Computed properties of MgSbS2Br (C2/m)

This crystal was built from MgSbSe2Br (C2/m; itself a constructed crystal) by replacing Se by S.

The geometry is from HSE06 (our DFT code, 420 eV cutoff) under symmetry constraints. Values from r2SCAN (our DFT code) and the machine-learned potential PET-OMat-S follow a separate relaxation.

Computing times, on virtual CPUs of a shared AMD EPYC server
Method | k-points | One run
HSE06 (our DFT code) | 4×4×2 | 62 s on 1 CPU
r2SCAN (our DFT code) | 7×7×3 | 77 s on 1 CPU
TASK (GPAW) | 7×7×3 | not given
TASK (GPAW, second run) | 7×7×3 | not given
r2SCAN0 (VASP) | 4×4×2 | not given
PET-OMat-S | n/a | under 1 s on 1 CPU
One run is the wall time to compute the 10-atom cell from scratch, at fixed geometry with those k-points, plus any analysis of its bands, orbitals and charges, which differs between methods. Semilocal runs correct the energies, forces and stresses of HSE06 (our DFT code) for a coarse k-mesh, and a single run's time leaves them out.

Spin-orbit coupling is left out of the properties listed below, though the crystal holds Sb. The formation energy's elemental references include the Br2 molecule and the S8 molecule. The HSE06 k-mesh is coarse, which can put its gap about 0.05 eV off.

The crystal is monoclinic (C2/m). Its primitive cell in JSON:
{"lattice_angstrom": [[6.3994, -1.9132, -0.0594], [6.3994, 1.9132, -0.0594], [-0.1838, 0.0, 9.7705]], "species": ["Mg", "Mg", "S", "S", "S", "S", "Br", "Br", "Sb", "Sb"], "fractional": [[0.0, 0.0, 0.0], [0.0, 0.0, 0.5], [0.0733, 0.0733, 0.7593], [0.9267, 0.9267, 0.2407], [0.3612, 0.3612, 0.9531], [0.6388, 0.6388, 0.0469], [0.3698, 0.3698, 0.565], [0.6302, 0.6302, 0.435], [0.297, 0.297, 0.1871], [0.703, 0.703, 0.8129]]}

Band gap (eV): HSE06 gives 2.57, r2SCAN gives 2.15
Formation energy (eV/atom): HSE06 gives −0.979, r2SCAN gives −1.074, PET-OMat-S gives −0.918
Volume per atom (Å³): HSE06 gives 23.92, r2SCAN gives 23.84, PET-OMat-S gives 24.25
Bulk modulus (GPa): PET-OMat-S gives 29

r2SCAN0 typically makes a semiconductor's gap 0.7 eV too wide. The hybrid r2SCAN0 in the program VASP disagrees on the band gap, giving 3.40 eV.

At 0 K, HSE06 finds no imaginary vibration at the zone centre.